Relaxed crystal structures

PtP4F12 (I-43m), relaxed in r2SCAN+rVV10:
{"group": "I-43m", "cell": {"a": 8.023}, "sites": [["Pt", "2a", 0, 0, 0], ["P", "8c", 0.1599, 0.1599, 0.1599], ["F", "24g", 0.1458, 0.1458, 0.3531]]}

Pt2MoP7F24 (R3m), relaxed in r2SCAN+rVV10:
{"group": "R3m", "cell": {"a": 11.531, "c": 13.405}, "sites": [["Pt", "3a", 0, 0, -0.0161], ["Mo", "3a", 0, 0, 0.1903], ["P", "9b", -0.1088, 0.1088, -0.0493], ["F", "9b", -0.0924, 0.0924, 0.2037], ["F", "9b", -0.1659, 0.1659, 0.0294], ["F", "18c", -0.2362, 0.0337, -0.1158], ["Pt", "3a", 0, 0, 0.4916], ["P", "3a", 0, 0, 0.658], ["P", "9b", -0.1073, 0.1073, 0.446], ["F", "9b", -0.068, 0.068, 0.7144], ["F", "9b", -0.1614, 0.1614, 0.5298], ["F", "18c", -0.2378, 0.0332, 0.3833]]}

PtTcP8F24 (P-43m), relaxed in r2SCAN+rVV10:
{"group": "P-43m", "cell": {"a": 8.046}, "sites": [["Tc", "1a", 0, 0, 0], ["P", "4e", 0.1634, 0.1634, 0.1634], ["F", "12i", 0.15, 0.15, 0.3566], ["Pt", "1b", 0.5, 0.5, 0.5], ["P", "4e", 0.6596, 0.6596, 0.6596], ["F", "12i", 0.6458, 0.6458, 0.8523]]}

PtTcP8F24 (P-43m), relaxed in r2SCAN:
{"group": "P-43m", "cell": {"a": 8.331}, "sites": [["Tc", "1a", 0, 0, 0], ["P", "4e", 0.1584, 0.1584, 0.1584], ["F", "12i", 0.1454, 0.1454, 0.345], ["Pt", "1b", 0.5, 0.5, 0.5], ["P", "4e", 0.6544, 0.6544, 0.6544], ["F", "12i", 0.6409, 0.6409, 0.8404]]}
